Relaxed structures from a DFT study of an ordered monolayer of the thiol C8H18S (R-SH → RS* + ½ H2, R = octyl) on bare Rh(111)

They can include metastable forms, forms that only their symmetry keeps from distorting, and reference structures, such as a clean host or a free molecule. Many lattices were held, and may come from another functional. Learned potentials proposed many of the starting structures, and made any amorphous part.

A slab (8 C, 17 H, 12 Rh and 1 S atoms), relaxed in rev-vdW-DF2 with the first 6 atoms held:
38
Lattice="0 4.6394 0 -4.0178 -2.3197 0 0 0 36" pbc="T T F"
Rh -1.339 -0.773 1
Rh -2.679 1.546 1
Rh 0 1.546 1
Rh -2.679 -1.547 3.187
Rh -1.339 0.773 3.187
Rh 0 3.093 3.187
Rh -1.333 2.318 5.341
Rh -4.015 -2.317 5.381
Rh -2.672 -0.005 5.38
Rh -2.679 1.543 7.507
Rh -4.015 -0.78 7.609
Rh -1.34 -0.772 7.604
S -0.945 2.546 9.43
H -2.819 0.426 10.572
H -3.715 1.976 10.579
C -3.806 0.889 10.738
C -0.381 2.861 12.097
H -0.52 1.764 12.165
H -1.395 3.299 12.175
H -2.536 0.583 13.214
H -3.417 2.116 13.223
C -3.552 1.018 13.281
C -0.171 2.967 14.621
H -0.306 1.868 14.667
H -1.192 3.395 14.667
H -2.376 0.678 15.809
C -3.396 1.109 15.843
H -3.261 2.208 15.802
H -0.177 1.948 17.204
C -0.05 3.048 17.162
H -1.076 3.467 17.183
H -2.284 0.777 18.384
C -3.307 1.198 18.402
H -3.179 2.296 18.355
C -4.001 0.814 19.708
H -0.078 2.039 19.801
H -1.001 3.558 19.754
H -3.447 1.179 20.586

A slab (8 C, 17 H, 12 Rh and 1 S atoms), relaxed in rev-vdW-DF2 with the first 6 atoms held:
38
Lattice="0 4.6394 0 -4.0178 -2.3197 0 0 0 36" pbc="T T F"
Rh -1.339 -0.773 1
Rh -2.679 1.546 1
Rh 0 1.546 1
Rh -2.679 -1.547 3.187
Rh -1.339 0.773 3.187
Rh 0 3.093 3.187
Rh -2.665 0.007 5.372
Rh -4.004 2.322 5.353
Rh -1.325 2.321 5.371
Rh -1.332 3.867 7.508
Rh -2.688 1.539 7.604
Rh -0.009 1.538 7.602
S -3.055 2.874 9.431
H -0.302 3.425 10.539
H -1.182 0.346 10.571
C -0.201 4.507 10.726
C -3.62 2.498 12.091
H -3.488 -1.046 12.191
H -2.603 2.063 12.152
H -1.458 0.103 13.216
H -0.578 3.209 13.177
C -0.442 4.304 13.265
H -2.793 1.896 14.641
C -3.816 2.321 14.611
H -3.685 -1.22 14.684
H -1.609 -0.073 15.8
H -0.706 3.048 15.766
C -0.584 4.147 15.825
H -3.817 -1.344 17.207
H -2.905 1.784 17.169
C -3.934 2.195 17.151
H -0.788 2.925 18.328
H -1.707 -0.21 18.359
C -0.678 4.024 18.382
C -0.001 4.411 19.696
H -3.936 -1.452 19.792
H -2.998 1.678 19.753
H -0.562 4.04 20.567

A slab (8 C, 17 H, 12 Rh and 1 S atoms), relaxed in rev-vdW-DF2 with the first 6 atoms held:
38
Lattice="0 4.6394 0 -4.0178 -2.3197 0 0 0 36" pbc="T T F"
Rh -1.339 -0.773 1
Rh -2.679 1.546 1
Rh 0 1.546 1
Rh -2.679 -1.547 3.187
Rh -1.339 0.773 3.187
Rh 0 3.093 3.187
Rh -2.689 0.007 5.354
Rh -0.008 0.01 5.372
Rh -1.351 2.322 5.372
Rh -1.348 -0.768 7.515
Rh -4.01 -0.778 7.601
Rh -2.672 1.543 7.601
S -3.692 0.584 9.412
H -2.452 -1.139 10.619
H -1.567 0.419 10.6
C -2.552 -0.05 10.759
C -3.177 0.322 12.096
H -3.315 1.421 12.14
H -0.176 2.207 12.158
H -2.218 -1.229 13.277
C -2.36 -0.13 13.31
H -1.344 0.309 13.261
C -3.031 0.266 14.625
H -3.179 1.364 14.64
H -0.03 2.147 14.659
C -2.26 -0.154 15.876
H -1.245 0.29 15.853
H -2.109 3.387 15.868
H -3.982 -0.184 17.186
C -2.964 0.254 17.171
H -3.112 1.352 17.176
C -2.216 -0.162 18.437
H -1.199 0.274 18.419
H -2.071 3.38 18.431
C -2.935 0.258 19.719
H -3.944 -0.185 19.772
H -3.054 1.354 19.765
H -2.383 -0.057 20.618

A slab (16 C, 34 H, 28 Rh and 2 S atoms), relaxed in rev-vdW-DF2 with the first 14 atoms held:
80
Lattice="-6.6964 -6.9591 0 4.0178 -2.3197 0 0 0 36" pbc="T T F"
Rh -2.678 -7.732 1
Rh -4.018 -5.413 1
Rh -1.339 -5.413 1
Rh -2.679 -3.093 1
Rh 0 -3.093 1
Rh 2.679 -3.093 1
Rh 1.339 -0.773 1
Rh -5.357 -6.186 3.187
Rh -2.678 -6.186 3.187
Rh 0 -6.186 3.187
Rh -1.339 -3.866 3.187
Rh 1.339 -3.866 3.187
Rh 0 -1.546 3.187
Rh 2.679 -1.546 3.187
Rh 1.344 -2.321 5.348
Rh 0.003 -0.005 5.344
Rh -4.005 -6.956 5.377
Rh -1.339 -6.958 5.359
Rh -2.683 -4.639 5.39
Rh -0.001 -4.64 5.351
Rh -1.335 -2.338 5.377
Rh -1.38 -5.389 7.512
Rh 2.708 -3.08 7.496
Rh 1.351 -0.796 7.516
Rh -2.682 -7.741 7.593
Rh -4.025 -5.388 7.635
Rh -2.681 -3.099 7.614
Rh 0.022 -3.071 7.611
S -5.402 -5.736 9.464
S 0.664 -4.246 9.466
H 2.953 -3.364 9.787
H -1.733 -5.685 9.956
C 2.108 -3.64 10.457
C -1.705 -6.602 10.577
H 1.582 -1.573 10.782
H -2.728 -6.767 10.961
H -1.588 -2.216 11.022
H -3.691 -4.057 11.251
C 1.739 -2.49 11.382
C -0.681 -6.487 11.692
H -2.896 -9.051 11.925
H 0.78 -2.706 11.891
H -1.057 -4.38 11.968
H -4.685 -5.097 12.293
C 2.832 -2.265 12.433
C -0.987 -5.29 12.597
H -4.226 -7.125 12.808
H 2.96 -3.195 13.022
H -1.984 -5.421 13.059
H 1.054 -4.928 13.223
C -4.162 -8.067 13.387
C 0.059 -5.072 13.689
H 1.535 -1.251 13.841
H -2.114 -7.795 14.037
H -0.304 -2.96 13.986
H 0.144 -5.99 14.303
C -3.116 -7.92 14.493
C -0.258 -3.884 14.597
H -3.438 -5.815 14.872
H -1.271 -4.01 15.026
H -3.067 -8.864 15.071
H 1.77 -3.599 15.299
C -3.385 -6.759 15.45
C 0.753 -3.693 15.727
H -4.382 -6.884 15.914
H 0.452 -1.571 15.977
H -1.334 -6.489 16.075
H 0.771 -4.604 16.357
C -2.327 -6.618 16.545
C 0.46 -2.479 16.609
H -2.634 -4.498 16.955
H -0.561 -2.567 17.025
H -2.269 -7.563 17.117
H 2.492 -2.197 17.354
C -2.6 -5.457 17.5
C 1.467 -2.303 17.745
H -3.569 -5.581 18.01
H -1.819 -5.374 18.273
H 1.459 -3.176 18.42
H 1.244 -1.41 18.351

A slab (16 C, 34 H, 28 Rh and 2 S atoms), relaxed in rev-vdW-DF2 with the first 14 atoms held:
80
Lattice="-6.6964 -6.9591 0 4.0178 -2.3197 0 0 0 36" pbc="T T F"
Rh -2.678 -7.732 1
Rh -4.018 -5.413 1
Rh -1.339 -5.413 1
Rh -2.679 -3.093 1
Rh 0 -3.093 1
Rh 2.679 -3.093 1
Rh 1.339 -0.773 1
Rh -5.357 -6.186 3.187
Rh -2.678 -6.186 3.187
Rh 0 -6.186 3.187
Rh -1.339 -3.866 3.187
Rh 1.339 -3.866 3.187
Rh 0 -1.546 3.187
Rh 2.679 -1.546 3.187
Rh -2.682 -4.645 5.345
Rh -6.687 -6.956 5.37
Rh -4.015 -6.959 5.379
Rh -1.334 -6.962 5.376
Rh -0.005 -4.643 5.355
Rh -1.342 -2.311 5.359
Rh 1.346 -2.315 5.352
Rh -2.649 -7.757 7.497
Rh -2.694 -3.062 7.517
Rh -0.033 -3.096 7.49
Rh -4.025 -5.418 7.635
Rh -1.34 -5.392 7.594
Rh 2.65 -3.105 7.627
Rh 1.318 -0.788 7.638
S -2.648 -5.046 9.44
S 1.999 -1.941 9.51
H 0.424 -3.764 9.922
H -2.436 -7.398 10.078
H -0.286 -2.164 10.315
C 0.613 -2.794 10.422
C -2.35 -6.444 10.628
H -1.296 -6.326 10.933
H -4.337 -6.503 11.463
C -3.296 -6.383 11.817
C 0.987 -3.002 11.886
H 1.996 -3.454 11.957
H 0.015 -4.915 12.149
H -3.231 -5.385 12.297
H -3.067 -8.463 12.352
H -1.05 -3.527 12.425
H 1.043 -2.021 12.395
C -0.023 -3.904 12.602
C -2.962 -7.473 12.84
H -1.899 -7.388 13.132
H -4.902 -7.457 13.806
C -3.834 -7.423 14.094
C 0.231 -4.004 14.106
H 1.272 -4.345 14.282
H -0.645 -5.961 14.394
H -3.688 -6.448 14.602
H -1.777 -4.621 14.631
H 0.162 -2.993 14.554
H 3.014 -2.568 14.563
C -0.734 -4.944 14.826
C -3.531 -8.555 15.075
H -2.46 -8.522 15.35
H 1.243 -1.617 16.07
C -0.499 -5.016 16.335
C 2.313 -1.555 16.343
H 0.551 -5.316 16.528
H -1.331 -6.99 16.599
H -4.254 -7.532 16.841
H -0.611 -4.004 16.772
H 2.523 -3.649 16.832
H -2.487 -5.679 16.864
C -1.439 -5.986 17.05
C 2.65 -2.67 17.334
H 3.72 -2.603 17.604
H 0.726 -2.73 18.366
C -1.185 -6.071 18.554
C 1.798 -2.629 18.603
H -0.151 -6.395 18.762
H -1.865 -6.787 19.042
H -1.327 -5.09 19.039
H 1.93 -1.672 19.136
H 2.066 -3.439 19.299

A slab (16 C, 34 H, 28 Rh and 2 S atoms), relaxed in rev-vdW-DF2 with the first 14 atoms held:
80
Lattice="-6.6964 -6.9591 0 4.0178 -2.3197 0 0 0 36" pbc="T T F"
Rh -2.678 -7.732 1
Rh -4.018 -5.413 1
Rh -1.339 -5.413 1
Rh -2.679 -3.093 1
Rh 0 -3.093 1
Rh 2.679 -3.093 1
Rh 1.339 -0.773 1
Rh -5.357 -6.186 3.187
Rh -2.678 -6.186 3.187
Rh 0 -6.186 3.187
Rh -1.339 -3.866 3.187
Rh 1.339 -3.866 3.187
Rh 0 -1.546 3.187
Rh 2.679 -1.546 3.187
Rh 0.005 -4.637 5.349
Rh -6.683 -6.957 5.375
Rh -4.009 -6.952 5.375
Rh -1.335 -6.958 5.354
Rh -2.666 -4.642 5.373
Rh -1.338 -2.312 5.357
Rh 1.351 -2.309 5.352
Rh -2.682 -7.733 7.505
Rh -2.646 -3.091 7.514
Rh -0.039 -3.088 7.506
Rh -4.035 -5.422 7.614
Rh -1.337 -5.415 7.605
Rh 2.639 -3.111 7.623
Rh 1.331 -0.781 7.617
S -0.319 -6.372 9.431
S 2.067 -1.9 9.483
H -0.161 -2.936 9.76
H -2.469 -7.311 10.096
C 0.609 -2.513 10.446
C -1.587 -6.958 10.656
H 0.168 -1.6 10.887
H -4.79 -6.607 10.972
H 1.327 -4.465 11.015
H -1.875 -6.049 11.213
C 0.998 -3.531 11.506
C -5.057 -5.719 11.576
H -1.054 -4.133 11.837
H -2.996 -8.752 12.141
H -4.123 -5.372 12.06
H 1.855 -3.156 12.097
C -0.183 -3.808 12.44
C -2.071 -8.411 12.645
H -0.491 -2.861 12.924
H 0.396 -5.807 13.035
H 1.341 -1.128 13.084
H -2.353 -7.501 13.21
C 0.118 -4.849 13.515
C -5.62 -7.162 13.63
H -1.946 -5.377 13.895
H -4.686 -6.829 14.125
H 1.009 -4.533 14.093
H 3.11 -3.174 14.187
C -1.052 -5.069 14.473
C 0.018 -0.508 14.69
H -1.321 -4.105 14.947
H -4.527 -4.753 15.09
H -2.939 -8.848 15.205
H 0.71 -2.492 15.222
C -0.77 -6.105 15.56
C 0.441 -1.545 15.729
H -2.831 -6.627 15.947
H 0.127 -5.8 16.134
H 1.364 -1.204 16.237
H -1.562 -2.156 16.257
C -1.941 -6.307 16.523
C -0.644 -1.814 16.772
H -2.211 -5.335 16.977
H -5.383 -5.983 17.197
H 3.103 -3.181 17.265
H 0.031 -3.805 17.361
C -1.642 -7.323 17.624
C -0.233 -2.841 17.827
H -2.512 -7.477 18.283
H -0.801 -6.988 18.253
H 0.647 -2.495 18.394
H -1.045 -3.027 18.548

A slab (8 C, 17 H, 16 Rh and 1 S atoms), relaxed in rev-vdW-DF2 with the first 8 atoms held:
42
Lattice="2.6785 4.6394 0 -5.3571 0 0 0 0 36" pbc="T T F"
Rh -2.679 1.546 1
Rh 0 1.546 1
Rh -1.339 3.866 1
Rh 1.339 3.866 1
Rh -4.018 0.773 3.187
Rh -1.339 0.773 3.187
Rh -2.679 3.093 3.187
Rh 0 3.093 3.187
Rh -5.354 0.003 5.364
Rh -1.341 2.319 5.393
Rh 1.339 2.323 5.358
Rh 0.001 4.637 5.359
Rh -2.663 1.555 7.501
Rh 1.32 3.854 7.528
Rh -0.003 1.557 7.631
Rh -1.334 3.858 7.637
S -4.847 0.303 9.471
H -2.646 1.283 9.951
H 1.098 3.094 10.475
C -3.552 1.065 10.554
C 1.286 2.319 11.243
H -3.295 0.273 11.281
H 0.314 2.109 11.728
H -2.088 2.978 11.794
H -0.922 0.282 12.188
C -3.071 2.829 12.284
C 1.854 4.132 12.957
H -2.915 2.05 13.055
H 0.843 4.003 13.393
H -4.2 0.054 13.623
H -0.308 2.064 13.975
C -2.538 4.585 14.053
C -0.263 1.255 14.729
H -2.457 3.79 14.818
H -1.292 1.16 15.13
H -3.65 1.755 15.467
H 0.247 3.808 15.789
C 0.676 1.67 15.862
C 0.267 2.986 16.523
H -4.65 0.865 16.62
H -0.742 2.91 16.961
H 0.962 3.272 17.329

A slab (8 C, 17 H, 16 Rh and 1 S atoms), relaxed in rev-vdW-DF2 with the first 8 atoms held:
42
Lattice="-2.6785 -4.6394 0 4.0178 -2.3197 0 0 0 36" pbc="T T F"
Rh 1.339 -5.413 1
Rh 0 -3.093 1
Rh 2.679 -3.093 1
Rh 1.339 -0.773 1
Rh -1.339 -3.866 3.187
Rh 1.339 -3.866 3.187
Rh 0 -1.547 3.187
Rh 2.679 -1.547 3.187
Rh -2.669 -4.641 5.374
Rh 0.002 -4.638 5.356
Rh -1.337 -2.316 5.36
Rh 1.351 -2.312 5.358
Rh 1.365 -5.409 7.509
Rh -0.034 -3.096 7.511
Rh 2.655 -3.111 7.606
Rh 1.343 -0.777 7.616
S 2.161 -1.868 9.466
H -0.079 -2.848 9.776
C 0.754 -2.559 10.457
H 1.498 -4.569 10.664
H 0.392 -1.707 11.061
C 1.179 -3.736 11.319
H -0.845 -4.442 11.586
H 2.053 -3.458 11.938
C 0.029 -4.193 12.22
H 0.679 -6.241 12.454
H -0.292 -3.349 12.862
C 0.384 -5.391 13.1
H 1.023 -1.405 13.41
H 1.276 -5.149 13.709
C 1.917 -1.17 14.021
H 2.532 -3.231 14.292
H -1.052 -4.949 14.654
C 2.243 -2.364 14.918
H 0.197 -2.988 15.211
H 3.132 -2.13 15.535
C 1.083 -2.761 15.832
H 1.698 -4.832 16.135
H 0.799 -1.891 16.453
C 1.402 -3.953 16.732
H 0.534 -4.241 17.347
H 2.237 -3.724 17.415

A slab (8 C, 17 H, 16 Rh and 1 S atoms), relaxed in rev-vdW-DF2 with the first 8 atoms held:
42
Lattice="2.6785 4.6394 0 -5.3571 0 0 0 0 36" pbc="T T F"
Rh -2.679 1.546 1
Rh 0 1.546 1
Rh -1.339 3.866 1
Rh 1.339 3.866 1
Rh -4.018 0.773 3.187
Rh -1.339 0.773 3.187
Rh -2.679 3.093 3.187
Rh 0 3.093 3.187
Rh -2.676 0.001 5.398
Rh 0.004 0.007 5.351
Rh -4.01 2.326 5.368
Rh -1.335 2.319 5.355
Rh -0.021 1.537 7.517
Rh -1.324 3.874 7.508
Rh -2.696 1.529 7.644
Rh 1.335 3.874 7.622
S -3.154 2.821 9.477
H -0.012 1.816 9.862
C 0.754 2.282 10.518
H -0.025 4.284 10.515
H -4.218 1.507 11.204
C 0.204 3.496 11.26
H -0.761 3.216 11.723
H 2.158 4.199 11.881
H -2.068 1.476 12.199
C 1.159 4.031 12.329
C -1.994 0.691 12.977
H 1.3 3.258 13.11
H -3.019 0.557 13.376
H -0.042 1.278 13.702
H -1.539 3.277 13.975
C -1.071 1.167 14.1
C -1.504 2.482 14.745
H -1.009 0.381 14.877
H -2.541 2.383 15.122
H 0.446 3 15.518
H -3.705 0.419 15.741
C -0.593 2.926 15.891
C -1.014 4.262 16.503
H -0.581 2.143 16.671
H -2.03 4.201 16.929
H -0.332 4.578 17.308
